Relaxed point defects in GaAl7O12 (R-3)

Each is one defect in a periodic cell, named by the atoms that it adds and removes. Nearby atoms may have rearranged, and its site needn't be the most stable one. Unless it was free, the lattice is the bulk crystal's, which may come from another functional.

One O vacancy (Al28Ga4O47, charge +2), loosely relaxed in r2SCAN:
79
Lattice="-4.7878 -8.2928 0 -9.5756 0 0 0 -5.5285 -8.7039" pbc="T T T"
Al -9.314 -8.334 -8.642
Al -11.958 -12.433 -8.486
Al -7.193 -12.397 -8.474
Al -4.754 -8.315 -8.454
O -8.807 -9.761 -7.659
O -8.6 -6.986 -7.662
O -8.85 -12.356 -7.65
O -13.612 -12.288 -7.636
O -6.256 -11.067 -7.59
O -11.079 -11.015 -7.644
O -4.043 -9.798 -7.599
O -6.412 -8.173 -7.623
O -3.772 -6.963 -7.597
O -1.727 -5.743 -7.645
O -6.444 -5.635 -7.615
Al -7.16 -9.654 -6.769
Ga -9.567 -5.56 -6.847
Al -4.811 -5.526 -6.774
Al -12.096 -9.901 -6.627
Al -4.86 -11.093 -6.264
Al -7.162 -6.925 -6.279
Ga -9.561 -11.067 -6.224
Al -2.498 -6.801 -6.151
O -10.575 -9.616 -5.49
O -7.919 -8.409 -5.466
O -3.114 -8.42 -5.499
O -10.381 -6.863 -5.482
O -5.502 -6.805 -5.455
O -12.771 -11.004 -5.395
O -7.859 -10.93 -5.413
O -5.713 -9.668 -5.438
O -8.108 -5.574 -5.421
O -3.366 -5.455 -5.425
O -5.57 -4.305 -5.423
O -0.759 -4.272 -5.41
Al -9.573 -8.28 -4.615
Al -4.8 -8.289 -4.591
Al -7.211 -4.187 -4.578
Al -2.39 -4.129 -4.551
Al -11.981 -9.658 -4.06
Al -7.169 -9.656 -4.122
Al -9.585 -5.528 -4.124
Al -4.799 -5.53 -4.1
O -13.648 -9.579 -3.296
O -8.826 -9.506 -3.301
O -11.048 -8.293 -3.26
O -6.276 -8.273 -3.281
O -8.867 -7.011 -3.294
O -4.018 -7.015 -3.318
O -11.224 -5.407 -3.262
O -8.651 -4.175 -3.263
O -3.822 -4.18 -3.257
O -6.493 -2.882 -3.307
O -6.442 -5.414 -3.249
O -1.666 -2.861 -3.239
Al -9.568 -2.79 -2.502
Ga -4.788 -2.756 -2.476
Al -11.968 -6.889 -2.429
Al -7.208 -6.891 -2.447
Al -9.599 -8.251 -1.964
Ga -4.785 -8.291 -1.871
Al -7.152 -4.167 -1.941
Al -2.368 -4.152 -1.904
O -8.024 -2.725 -1.176
O -12.637 -8.181 -1.074
O -7.94 -8.12 -1.14
O -10.504 -6.887 -1.095
O -7.919 -5.623 -1.09
O -3.127 -5.644 -1.101
O -10.275 -4.017 -1.053
O -5.518 -4.036 -1.052
O -5.448 -1.457 -1.056
O -5.752 -6.874 -1.05
O -3.224 -2.784 -0.98
O -0.762 -1.578 -0.985
Al -2.475 -1.256 -0.361
Al -9.571 -5.541 -0.24
Al -4.773 -5.519 -0.238
Al -7.087 -1.361 -0.245

One Ga vacancy (Al28Ga3O48, charge -3), loosely relaxed in r2SCAN:
79
Lattice="-4.7878 -8.2928 0 -9.5756 0 0 0 -5.5285 -8.7039" pbc="T T T"
Al -4.788 -8.293 -8.471
Al -7.158 -12.467 -8.427
Al -12.004 -12.446 -8.426
Al -9.562 -8.26 -8.426
O -13.582 -12.177 -7.681
O -8.541 -7.027 -7.682
O -1.813 -5.675 -7.683
O -8.861 -12.36 -7.646
O -6.27 -11.06 -7.603
O -11.061 -11.024 -7.645
O -8.803 -9.787 -7.646
O -4.057 -9.736 -7.636
O -11.225 -8.194 -7.603
O -6.404 -8.203 -7.634
O -3.901 -6.939 -7.635
O -6.442 -5.626 -7.604
Al -12.016 -9.651 -6.777
Al -7.136 -9.648 -6.778
Al -4.785 -5.582 -6.778
Al -4.785 -11.234 -6.314
Al -7.333 -6.826 -6.315
Al -2.241 -6.821 -6.316
Ga -9.575 -11.058 -6.237
O -12.694 -10.943 -5.455
O -7.915 -8.416 -5.456
O -3.328 -5.525 -5.456
O -7.865 -10.941 -5.404
O -5.703 -9.686 -5.45
O -10.532 -9.637 -5.405
O -3.124 -8.392 -5.45
O -5.535 -6.807 -5.449
O -5.539 -4.306 -5.405
O -10.355 -6.875 -5.313
O -8.021 -5.533 -5.315
O -0.774 -4.184 -5.315
Al -9.566 -8.272 -4.577
Al -4.787 -8.294 -4.628
Al -7.206 -4.152 -4.578
Al -2.378 -4.168 -4.578
Al -9.575 -5.53 -4.324
Al -11.99 -9.651 -4.131
Al -7.15 -9.67 -4.131
Al -4.798 -5.56 -4.131
O -13.641 -9.592 -3.302
O -8.817 -9.519 -3.298
O -6.273 -8.269 -3.302
O -8.853 -7.019 -3.259
O -4.022 -7.018 -3.302
O -11.227 -5.408 -3.258
O -8.645 -4.159 -3.258
O -3.835 -4.192 -3.298
O -6.5 -2.876 -3.299
O -11.054 -8.325 -3.21
O -6.415 -5.412 -3.211
O -1.681 -2.85 -3.211
Ga -4.788 -2.766 -2.471
Al -11.95 -6.889 -2.421
Al -7.211 -6.906 -2.422
Al -9.566 -2.793 -2.422
Al -9.59 -8.268 -1.935
Ga -4.787 -8.294 -1.852
Al -7.196 -4.174 -1.935
Al -2.363 -4.148 -1.935
O -12.635 -8.174 -1.077
O -7.93 -8.192 -1.142
O -10.501 -6.895 -1.084
O -5.757 -6.858 -1.078
O -7.93 -5.651 -1.084
O -3.127 -5.625 -1.141
O -5.545 -4.051 -1.067
O -10.295 -4.047 -1.084
O -8.094 -2.775 -1.142
O -3.297 -2.779 -1.068
O -0.758 -1.559 -1.077
O -5.521 -1.469 -1.068
Al -9.576 -5.53 -0.229
Al -4.757 -5.52 -0.21
Al -7.188 -1.415 -0.212
Al -2.417 -1.362 -0.211

One Ga vacancy (Al28Ga3O48, charge -2, atomic moments summing to 0.9 μB), loosely relaxed in r2SCAN:
79
Lattice="-4.7878 -8.2928 0 -9.5756 0 0 0 -5.5285 -8.7039" pbc="T T T"
Al -4.788 -8.295 -8.484
Al -11.968 -12.451 -8.449
Al -7.176 -12.442 -8.444
Al -9.574 -8.281 -8.442
O -13.576 -12.177 -7.673
O -8.535 -7.033 -7.673
O -1.828 -5.664 -7.672
O -8.862 -12.358 -7.647
O -6.264 -11.061 -7.604
O -11.065 -11.028 -7.646
O -8.805 -9.785 -7.647
O -4.059 -9.767 -7.63
O -11.228 -8.189 -7.603
O -6.413 -8.197 -7.632
O -3.884 -6.935 -7.63
O -6.44 -5.631 -7.605
Al -12.005 -9.656 -6.77
Al -7.145 -9.652 -6.772
Al -4.784 -5.572 -6.771
Al -4.806 -11.202 -6.283
Al -7.3 -6.828 -6.292
Al -2.265 -6.846 -6.297
Ga -9.574 -11.058 -6.231
O -12.698 -10.947 -5.46
O -7.915 -8.412 -5.46
O -3.128 -8.395 -5.453
O -5.531 -6.808 -5.451
O -3.326 -5.528 -5.458
O -7.864 -10.94 -5.405
O -5.705 -9.68 -5.45
O -10.533 -9.637 -5.407
O -5.538 -4.307 -5.406
O -10.354 -6.871 -5.325
O -8.023 -5.532 -5.321
O -0.774 -4.186 -5.319
Al -9.562 -8.274 -4.579
Al -4.787 -8.294 -4.623
Al -2.38 -4.169 -4.578
Al -7.204 -4.15 -4.578
Al -9.572 -5.526 -4.309
Al -11.989 -9.651 -4.129
Al -7.15 -9.671 -4.127
Al -4.798 -5.559 -4.127
O -13.641 -9.591 -3.301
O -8.815 -9.516 -3.298
O -6.272 -8.269 -3.301
O -8.854 -7.017 -3.261
O -4.023 -7.019 -3.301
O -11.225 -5.411 -3.259
O -8.647 -4.159 -3.258
O -3.832 -4.194 -3.295
O -6.503 -2.876 -3.298
O -11.053 -8.323 -3.216
O -6.414 -5.412 -3.21
O -1.682 -2.848 -3.207
Ga -4.788 -2.765 -2.482
Al -11.949 -6.89 -2.43
Al -7.211 -6.905 -2.431
Al -9.567 -2.793 -2.428
Al -9.584 -8.267 -1.938
Ga -4.786 -8.294 -1.867
Al -7.201 -4.17 -1.938
Al -2.365 -4.152 -1.936
O -12.64 -8.173 -1.068
O -7.922 -8.192 -1.135
O -10.5 -6.896 -1.086
O -5.756 -6.866 -1.069
O -7.928 -5.65 -1.083
O -3.132 -5.633 -1.131
O -10.297 -4.045 -1.082
O -5.551 -4.044 -1.067
O -8.097 -2.769 -1.134
O -3.3 -2.787 -1.062
O -0.754 -1.551 -1.064
O -5.512 -1.467 -1.068
Al -9.576 -5.529 -0.232
Al -4.78 -5.514 -0.238
Al -7.174 -1.408 -0.23
Al -2.415 -1.376 -0.229

One Al vacancy (Al27Ga4O48, charge -3), loosely relaxed in r2SCAN:
79
Lattice="-4.7878 -8.2928 0 -9.5756 0 0 0 -5.5285 -8.7039" pbc="T T T"
Al -11.943 -12.436 -8.474
Al -7.176 -12.391 -8.44
Al -9.568 -8.335 -8.447
Al -4.827 -8.298 -8.44
O -8.842 -12.37 -7.66
O -13.558 -12.305 -7.667
O -11.106 -11.05 -7.668
O -8.962 -9.811 -7.717
O -6.385 -8.033 -7.668
O -6.15 -11.194 -7.648
O -4.062 -9.768 -7.618
O -11.253 -8.185 -7.594
O -8.63 -6.959 -7.648
O -3.859 -6.906 -7.612
O -1.707 -5.662 -7.64
O -6.444 -5.584 -7.617
Al -11.987 -9.712 -6.778
Ga -9.542 -5.503 -6.827
Al -4.817 -5.518 -6.777
Al -4.949 -10.957 -6.297
Ga -9.404 -10.949 -6.277
Al -7.163 -7.096 -6.309
Al -2.406 -6.922 -6.286
O -12.725 -10.947 -5.463
O -10.547 -9.631 -5.413
O -3.131 -8.402 -5.43
O -10.351 -6.804 -5.4
O -5.509 -6.798 -5.434
O -8.077 -5.568 -5.417
O -3.317 -5.538 -5.448
O -5.523 -4.279 -5.426
O -0.72 -4.242 -5.398
O -7.891 -11.035 -5.275
O -5.62 -9.651 -5.313
O -7.981 -8.334 -5.337
Al -9.58 -8.272 -4.575
Al -4.783 -8.287 -4.567
Al -2.376 -4.176 -4.56
Al -7.194 -4.147 -4.632
Al -7.164 -9.656 -4.323
Al -11.986 -9.671 -4.132
Al -9.561 -5.527 -4.133
Al -4.802 -5.54 -4.134
O -8.82 -9.5 -3.277
O -11.051 -8.29 -3.257
O -6.271 -8.27 -3.286
O -4.015 -7.01 -3.305
O -11.224 -5.428 -3.272
O -6.446 -5.413 -3.258
O -8.647 -4.157 -3.27
O -6.505 -2.885 -3.297
O -13.6 -9.59 -3.247
O -8.869 -6.985 -3.224
O -3.84 -4.238 -3.236
O -1.665 -2.884 -3.233
Ga -4.776 -2.753 -2.482
Al -11.961 -6.903 -2.42
Al -7.187 -6.916 -2.425
Al -9.588 -2.786 -2.427
Al -9.56 -8.273 -1.937
Ga -4.79 -8.317 -1.881
Al -7.192 -4.156 -1.915
Al -2.395 -4.143 -1.931
O -12.635 -8.187 -1.079
O -7.905 -8.189 -1.1
O -10.497 -6.894 -1.103
O -5.736 -6.881 -1.111
O -7.923 -5.653 -1.103
O -3.138 -5.65 -1.116
O -10.324 -4.053 -1.136
O -5.547 -4.044 -1.066
O -8.114 -2.761 -1.116
O -5.504 -1.444 -1.102
O -3.304 -2.785 -1.045
O -0.764 -1.559 -1.048
Al -9.587 -5.505 -0.223
Al -4.802 -5.534 -0.205
Al -7.14 -1.404 -0.213
Al -2.421 -1.388 -0.224

One Al vacancy (Al27Ga4O48, charge -2, atomic moments summing to 0.9 μB), loosely relaxed in r2SCAN:
79
Lattice="-4.7878 -8.2928 0 -9.5756 0 0 0 -5.5285 -8.7039" pbc="T T T"
Al -11.945 -12.436 -8.482
Al -7.193 -12.411 -8.458
Al -9.582 -8.317 -8.46
Al -4.792 -8.3 -8.463
O -8.846 -12.365 -7.658
O -13.574 -12.299 -7.662
O -11.089 -11.049 -7.661
O -8.967 -9.803 -7.707
O -6.375 -8.023 -7.66
O -6.15 -11.193 -7.642
O -4.061 -9.772 -7.619
O -11.251 -8.182 -7.598
O -8.623 -6.961 -7.647
O -3.862 -6.908 -7.616
O -1.71 -5.656 -7.642
O -6.448 -5.613 -7.608
Al -11.984 -9.702 -6.772
Ga -9.552 -5.512 -6.822
Al -4.804 -5.524 -6.768
Ga -9.422 -10.973 -6.253
Al -4.914 -10.962 -6.276
Al -7.182 -7.061 -6.278
Al -2.405 -6.922 -6.282
O -12.719 -10.949 -5.465
O -10.544 -9.632 -5.416
O -3.13 -8.403 -5.432
O -10.35 -6.803 -5.402
O -5.512 -6.802 -5.438
O -8.079 -5.563 -5.417
O -3.319 -5.538 -5.449
O -5.528 -4.286 -5.428
O -0.719 -4.238 -5.404
O -7.886 -11.033 -5.288
O -5.621 -9.651 -5.324
O -7.977 -8.338 -5.342
Al -9.582 -8.273 -4.575
Al -4.781 -8.285 -4.568
Al -2.375 -4.177 -4.563
Al -7.195 -4.147 -4.624
Al -7.164 -9.658 -4.31
Al -11.986 -9.67 -4.129
Al -9.563 -5.527 -4.129
Al -4.8 -5.54 -4.129
O -8.818 -9.5 -3.278
O -11.049 -8.294 -3.256
O -6.271 -8.27 -3.287
O -4.019 -7.012 -3.304
O -11.223 -5.426 -3.272
O -6.445 -5.412 -3.254
O -8.646 -4.158 -3.269
O -6.506 -2.885 -3.294
O -13.602 -9.591 -3.248
O -8.87 -6.986 -3.223
O -3.84 -4.235 -3.238
O -1.667 -2.882 -3.235
Ga -4.775 -2.753 -2.492
Al -11.96 -6.903 -2.43
Al -7.189 -6.916 -2.433
Al -9.589 -2.786 -2.435
Al -9.562 -8.278 -1.938
Ga -4.796 -8.312 -1.885
Al -7.192 -4.157 -1.924
Al -2.39 -4.142 -1.935
O -12.642 -8.18 -1.077
O -7.907 -8.187 -1.099
O -10.5 -6.901 -1.097
O -5.739 -6.874 -1.101
O -7.921 -5.648 -1.093
O -3.131 -5.648 -1.113
O -10.319 -4.053 -1.129
O -5.553 -4.04 -1.053
O -8.113 -2.767 -1.108
O -0.763 -1.557 -1.051
O -5.51 -1.451 -1.09
O -3.303 -2.785 -1.048
Al -9.585 -5.517 -0.237
Al -4.786 -5.525 -0.226
Al -7.164 -1.398 -0.242
Al -2.419 -1.386 -0.229

One interstitial O atom (Al28Ga4O49, charge -2), loosely relaxed in r2SCAN:
81
Lattice="-4.7878 -8.2928 0 -9.5756 0 0 0 -5.5285 -8.7039" pbc="T T T"
Al -9.578 -8.314 -8.462
Al -4.805 -8.276 -8.468
Al -11.898 -12.469 -8.35
Al -7.15 -12.397 -8.447
O -4.011 -9.772 -7.662
O -8.783 -9.747 -7.68
O -8.802 -12.366 -7.577
O -13.568 -12.306 -7.584
O -6.199 -11.066 -7.616
O -10.989 -11.041 -7.575
O -11.217 -8.178 -7.574
O -6.434 -8.13 -7.564
O -8.628 -6.963 -7.628
O -3.861 -6.922 -7.594
O -6.444 -5.696 -7.61
O -1.703 -5.648 -7.633
Al -7.14 -9.647 -6.861
Al -11.939 -9.697 -6.761
Ga -9.566 -5.529 -6.811
Al -4.799 -5.562 -6.71
Al -4.777 -11.033 -6.355
Al -2.405 -6.93 -6.26
Al -7.153 -6.906 -6.241
Ga -9.51 -11.163 -5.979
O -7.66 -10.803 -5.591
O -5.775 -4.41 -5.589
O -5.628 -9.619 -5.453
O -12.71 -10.938 -5.445
O -10.508 -9.641 -5.375
O -7.919 -8.361 -5.428
O -3.108 -8.42 -5.426
O -10.361 -6.811 -5.374
O -5.502 -6.817 -5.403
O -8.138 -5.58 -5.379
O -3.302 -5.546 -5.447
O -0.729 -4.225 -5.4
Al -2.4 -4.075 -4.669
Al -9.56 -8.268 -4.555
Al -4.761 -8.264 -4.575
Al -7.249 -4.171 -4.587
Al -7.14 -9.636 -4.166
O -4.127 -3.672 -4.176
Al -11.989 -9.67 -4.097
Al -9.632 -5.522 -4.099
Al -4.74 -5.435 -3.927
O -13.656 -9.607 -3.282
O -8.788 -9.474 -3.266
O -6.274 -8.26 -3.283
O -3.986 -7.06 -3.278
O -6.555 -2.891 -3.266
O -11.038 -8.308 -3.222
O -8.871 -6.994 -3.24
O -11.3 -5.392 -3.233
O -6.503 -5.399 -3.236
O -8.706 -4.157 -3.247
O -1.732 -2.884 -3.247
Ga -4.748 -2.856 -2.548
Al -7.206 -6.896 -2.413
Al -9.63 -2.783 -2.416
Al -11.924 -6.934 -2.339
O -4.17 -4.715 -2.281
Al -9.544 -8.313 -1.905
Ga -4.774 -8.303 -1.871
Al -7.24 -4.132 -1.893
Al -2.41 -4.235 -1.817
O -12.635 -8.225 -1.051
O -7.878 -8.18 -1.086
O -5.718 -6.846 -1.079
O -7.934 -5.656 -1.065
O -10.31 -4.053 -1.064
O -8.158 -2.732 -1.106
O -5.5 -1.473 -1.057
O -0.782 -1.548 -1.06
O -10.409 -6.955 -1.041
O -3.29 -2.767 -1.025
O -12.467 -5.788 -0.889
O -5.785 -3.939 -0.845
Al -4.693 -5.398 -0.494
Al -7.16 -1.415 -0.224
Al -2.416 -1.379 -0.211
Al -9.559 -5.542 -0.135

One interstitial O atom (Al28Ga4O49, charge -1, atomic moments summing to 0.9 μB), loosely relaxed in r2SCAN:
81
Lattice="-4.7878 -8.2928 0 -9.5756 0 0 0 -5.5285 -8.7039" pbc="T T T"
Al -7.178 -12.418 -8.455
Al -9.579 -8.313 -8.455
Al -4.791 -8.293 -8.457
Al -11.922 -12.458 -8.4
O -8.8 -9.764 -7.658
O -8.826 -12.367 -7.611
O -13.59 -12.291 -7.587
O -6.211 -11.069 -7.605
O -11.023 -11.037 -7.603
O -4.033 -9.772 -7.599
O -11.223 -8.179 -7.575
O -6.433 -8.152 -7.584
O -8.623 -6.963 -7.625
O -3.862 -6.925 -7.593
O -6.455 -5.678 -7.611
O -1.712 -5.645 -7.623
Al -7.149 -9.645 -6.827
Ga -9.573 -5.537 -6.803
Al -11.951 -9.684 -6.749
Al -4.802 -5.558 -6.748
Al -4.778 -11.032 -6.272
Al -7.162 -6.909 -6.25
Al -2.409 -6.927 -6.255
Ga -9.539 -11.113 -6.11
O -7.706 -10.843 -5.581
O -5.707 -4.389 -5.558
O -12.699 -10.946 -5.43
O -10.512 -9.641 -5.377
O -5.661 -9.632 -5.431
O -7.919 -8.376 -5.435
O -3.114 -8.42 -5.422
O -10.355 -6.808 -5.378
O -5.504 -6.818 -5.418
O -8.12 -5.569 -5.387
O -3.316 -5.534 -5.436
O -0.718 -4.224 -5.392
Al -9.562 -8.266 -4.557
Al -4.767 -8.279 -4.568
Al -7.227 -4.169 -4.576
Al -2.378 -4.094 -4.644
Al -11.983 -9.67 -4.087
Al -7.154 -9.646 -4.14
Al -9.607 -5.525 -4.092
O -4.084 -3.624 -4.1
Al -4.768 -5.493 -4.048
O -13.65 -9.613 -3.276
O -8.792 -9.458 -3.256
O -6.275 -8.266 -3.279
O -4.003 -7.069 -3.291
O -6.537 -2.889 -3.25
O -11.04 -8.302 -3.222
O -8.862 -6.991 -3.237
O -11.267 -5.397 -3.24
O -6.477 -5.406 -3.244
O -8.682 -4.16 -3.244
O -1.716 -2.885 -3.238
O -4.028 -4.684 -2.53
Ga -4.765 -2.791 -2.489
Al -11.953 -6.919 -2.379
Al -7.197 -6.898 -2.415
Al -9.603 -2.787 -2.414
Al -9.56 -8.287 -1.906
Ga -4.782 -8.302 -1.87
Al -7.203 -4.143 -1.895
Al -2.377 -4.207 -1.83
O -7.893 -8.179 -1.079
O -10.462 -6.921 -1.054
O -5.726 -6.855 -1.061
O -7.924 -5.649 -1.067
O -10.298 -4.052 -1.064
O -8.129 -2.751 -1.089
O -0.773 -1.553 -1.053
O -12.642 -8.205 -1.048
O -3.293 -2.781 -1.024
O -5.5 -1.471 -1.048
O -3.024 -5.73 -0.929
O -5.653 -4.006 -0.914
Al -9.563 -5.535 -0.173
Al -4.761 -5.497 -0.23
Al -7.163 -1.408 -0.223
Al -2.415 -1.383 -0.21

One interstitial Ga atom (Al28Ga5O48, charge +3), loosely relaxed in r2SCAN:
81
Lattice="-4.7878 -8.2928 0 -9.5756 0 0 0 -5.5285 -8.7039" pbc="T T T"
Al -11.948 -12.451 -8.472
Al -7.209 -12.428 -8.472
Al -9.598 -8.337 -8.472
O -8.844 -12.339 -7.655
O -11.055 -11.079 -7.655
O -8.858 -9.796 -7.656
O -13.614 -12.265 -7.639
O -6.239 -11.054 -7.582
O -4.052 -9.681 -7.646
O -6.369 -8.262 -7.64
O -11.274 -8.182 -7.583
O -8.605 -6.987 -7.639
O -3.974 -6.973 -7.64
O -6.455 -5.685 -7.582
O -1.749 -5.67 -7.64
Al -11.905 -9.737 -6.81
Al -7.273 -9.734 -6.809
Ga -9.585 -5.544 -6.84
Al -4.795 -5.452 -6.811
Ga -4.801 -8.307 -6.533
Al -4.803 -11.165 -6.258
Al -7.267 -6.88 -6.259
Al -2.324 -6.883 -6.26
Ga -9.588 -11.072 -6.229
O -12.718 -10.931 -5.487
O -7.898 -8.434 -5.487
O -3.357 -5.561 -5.487
O -7.848 -10.947 -5.429
O -10.566 -9.63 -5.431
O -5.62 -9.645 -5.427
O -3.23 -8.355 -5.43
O -5.543 -6.932 -5.425
O -10.314 -6.821 -5.414
O -8.117 -5.537 -5.415
O -5.557 -4.351 -5.429
O -0.752 -4.278 -5.414
Al -9.573 -8.28 -4.597
Al -7.223 -4.165 -4.597
Al -2.386 -4.188 -4.596
Al -4.798 -8.308 -4.189
Al -11.985 -9.684 -4.106
Al -7.185 -9.689 -4.105
Al -4.801 -5.553 -4.105
Al -9.586 -5.544 -4.099
O -8.834 -9.506 -3.334
O -11.072 -8.299 -3.278
O -8.856 -7.032 -3.273
O -6.457 -5.453 -3.277
O -11.241 -5.43 -3.272
O -8.661 -4.166 -3.273
O -3.818 -4.215 -3.333
O -6.531 -2.911 -3.334
O -1.652 -2.878 -3.279
O -13.606 -9.607 -3.216
O -6.308 -8.324 -3.216
O -4.054 -6.993 -3.216
Ga -4.799 -2.778 -2.687
Al -11.953 -6.906 -2.412
Al -7.222 -6.915 -2.414
Al -9.581 -2.811 -2.413
Al -9.59 -8.277 -1.953
Al -7.217 -4.183 -1.954
Al -2.372 -4.174 -1.953
Ga -4.796 -8.308 -1.681
O -3.285 -2.765 -1.151
O -7.943 -8.209 -1.087
O -10.51 -6.922 -1.093
O -7.929 -5.659 -1.093
O -3.139 -5.635 -1.088
O -10.315 -4.056 -1.093
O -5.54 -4.096 -1.149
O -8.099 -2.79 -1.087
O -5.563 -1.483 -1.149
O -12.641 -8.177 -1.031
O -5.778 -6.875 -1.032
O -0.76 -1.581 -1.031
Al -9.585 -5.544 -0.266
Al -4.795 -5.537 -0.26
Al -7.184 -1.405 -0.26
Al -2.411 -1.398 -0.261
Al -4.793 -2.782 -0.177

One interstitial Ga atom (Al28Ga5O48, charge +1), loosely relaxed in r2SCAN:
81
Lattice="-4.7878 -8.2928 0 -9.5756 0 0 0 -5.5285 -8.7039" pbc="T T T"
Al -4.799 -8.278 -8.481
Ga -9.588 -5.504 -8.464
Al -11.888 -12.362 -8.443
Al -7.294 -12.376 -8.443
Al -9.577 -8.387 -8.442
O -8.937 -12.337 -7.659
O -13.45 -11.99 -7.681
O -11.034 -10.958 -7.659
O -8.788 -9.83 -7.66
O -8.475 -7.223 -7.675
O -2.049 -5.618 -7.677
O -6.247 -11.074 -7.609
O -4.061 -9.675 -7.61
O -6.377 -8.219 -7.609
O -11.229 -8.133 -7.607
O -3.957 -6.942 -7.61
O -6.495 -5.626 -7.608
Al -7.162 -9.671 -6.793
Al -11.986 -9.63 -6.794
Al -4.822 -5.535 -6.794
Ga -9.585 -5.525 -6.379
Al -4.765 -11.016 -6.306
Al -7.18 -6.945 -6.305
Al -2.452 -6.885 -6.307
Ga -9.584 -11.044 -6.221
O -5.725 -9.666 -5.466
O -3.136 -8.391 -5.466
O -5.534 -6.787 -5.465
O -12.693 -10.927 -5.447
O -7.858 -10.942 -5.418
O -10.539 -9.6 -5.418
O -7.93 -8.415 -5.446
O -3.349 -5.501 -5.446
O -5.572 -4.3 -5.418
O -10.428 -6.806 -5.286
O -8.05 -5.598 -5.286
O -0.706 -4.15 -5.286
Al -4.799 -8.281 -4.753
Al -9.578 -8.278 -4.573
Al -7.199 -4.126 -4.576
Al -2.407 -4.143 -4.575
Al -11.979 -9.651 -4.138
Al -7.183 -9.669 -4.137
Al -4.808 -5.52 -4.137
Al -9.587 -5.512 -3.926
O -13.66 -9.606 -3.355
O -6.306 -8.234 -3.356
O -4.005 -6.996 -3.355
O -8.839 -9.499 -3.3
O -3.835 -4.17 -3.3
O -6.51 -2.875 -3.3
O -11.094 -8.298 -3.203
O -8.892 -7.018 -3.228
O -11.238 -5.363 -3.226
O -6.425 -5.431 -3.204
O -8.63 -4.159 -3.227
O -1.664 -2.817 -3.203
Ga -4.799 -2.75 -2.49
Al -7.242 -6.913 -2.431
Al -11.971 -6.849 -2.429
Al -9.549 -2.782 -2.429
Ga -4.8 -8.28 -2.205
Al -9.622 -8.282 -1.928
Al -7.174 -4.16 -1.929
Al -2.389 -4.101 -1.928
O -7.95 -8.165 -1.163
O -3.123 -5.609 -1.162
O -8.111 -2.77 -1.162
O -10.539 -6.887 -1.089
O -7.921 -5.654 -1.089
O -10.299 -4.003 -1.088
O -5.549 -4.03 -1.068
O -3.315 -2.758 -1.068
O -5.533 -1.463 -1.068
O -12.772 -8.203 -1.007
O -5.664 -6.927 -1.007
O -0.747 -1.411 -1.005
Al -9.587 -5.513 -0.23
Al -4.724 -5.415 -0.228
Al -7.147 -1.479 -0.226
Al -2.525 -1.351 -0.226

One interstitial Ga atom (Al28Ga5O48, charge +2, atomic moments summing to 1 μB), loosely relaxed in r2SCAN:
81
Lattice="-4.7878 -8.2928 0 -9.5756 0 0 0 -5.5285 -8.7039" pbc="T T T"
Al -11.885 -12.372 -8.453
Al -7.285 -12.369 -8.453
Al -9.589 -8.386 -8.453
Al -4.799 -8.279 -8.472
Ga -9.585 -5.511 -8.538
O -8.912 -12.34 -7.655
O -13.522 -12.141 -7.673
O -11.048 -10.979 -7.655
O -8.799 -9.808 -7.656
O -8.572 -7.084 -7.671
O -1.879 -5.607 -7.671
O -6.248 -11.071 -7.61
O -4.064 -9.727 -7.615
O -6.421 -8.188 -7.614
O -11.232 -8.137 -7.61
O -3.909 -6.918 -7.614
O -6.491 -5.626 -7.61
Al -7.175 -9.67 -6.789
Al -11.981 -9.642 -6.789
Al -4.815 -5.525 -6.788
Ga -9.587 -5.52 -6.356
Al -4.784 -11.008 -6.289
Al -7.167 -6.929 -6.289
Al -2.446 -6.903 -6.289
Ga -9.585 -11.044 -6.215
O -12.701 -10.943 -5.462
O -5.735 -9.655 -5.475
O -7.941 -8.399 -5.462
O -3.139 -8.405 -5.475
O -5.522 -6.782 -5.475
O -3.33 -5.499 -5.461
O -7.86 -10.935 -5.417
O -10.544 -9.604 -5.417
O -5.566 -4.302 -5.417
O -10.421 -6.809 -5.295
O -8.051 -5.59 -5.295
O -0.713 -4.151 -5.295
Al -4.799 -8.281 -4.767
Al -9.579 -8.284 -4.568
Al -7.193 -4.123 -4.569
Al -2.413 -4.139 -4.569
Al -11.977 -9.654 -4.135
Al -7.188 -9.668 -4.134
Al -4.807 -5.517 -4.135
Al -9.586 -5.514 -3.898
O -13.663 -9.614 -3.368
O -6.312 -8.228 -3.367
O -3.995 -6.993 -3.367
O -8.834 -9.495 -3.291
O -3.836 -4.176 -3.291
O -6.515 -2.871 -3.291
O -11.09 -8.297 -3.208
O -8.887 -7.021 -3.221
O -11.242 -5.365 -3.22
O -6.427 -5.426 -3.208
O -8.631 -4.155 -3.22
O -1.667 -2.82 -3.208
Ga -4.799 -2.75 -2.488
Al -11.965 -6.854 -2.433
Al -7.236 -6.906 -2.432
Al -9.557 -2.783 -2.432
Ga -4.798 -8.278 -2.24
Al -9.609 -8.284 -1.92
Al -7.178 -4.15 -1.92
Al -2.397 -4.111 -1.92
O -7.932 -8.161 -1.13
O -10.535 -6.892 -1.088
O -7.92 -5.65 -1.087
O -3.129 -5.626 -1.13
O -10.305 -4.005 -1.087
O -5.556 -4.024 -1.058
O -8.123 -2.758 -1.13
O -3.318 -2.769 -1.058
O -5.523 -1.461 -1.058
O -12.771 -8.211 -1.02
O -5.659 -6.924 -1.02
O -0.752 -1.41 -1.019
Al -9.587 -5.514 -0.231
Al -4.747 -5.422 -0.235
Al -7.139 -1.458 -0.234
Al -2.509 -1.369 -0.234
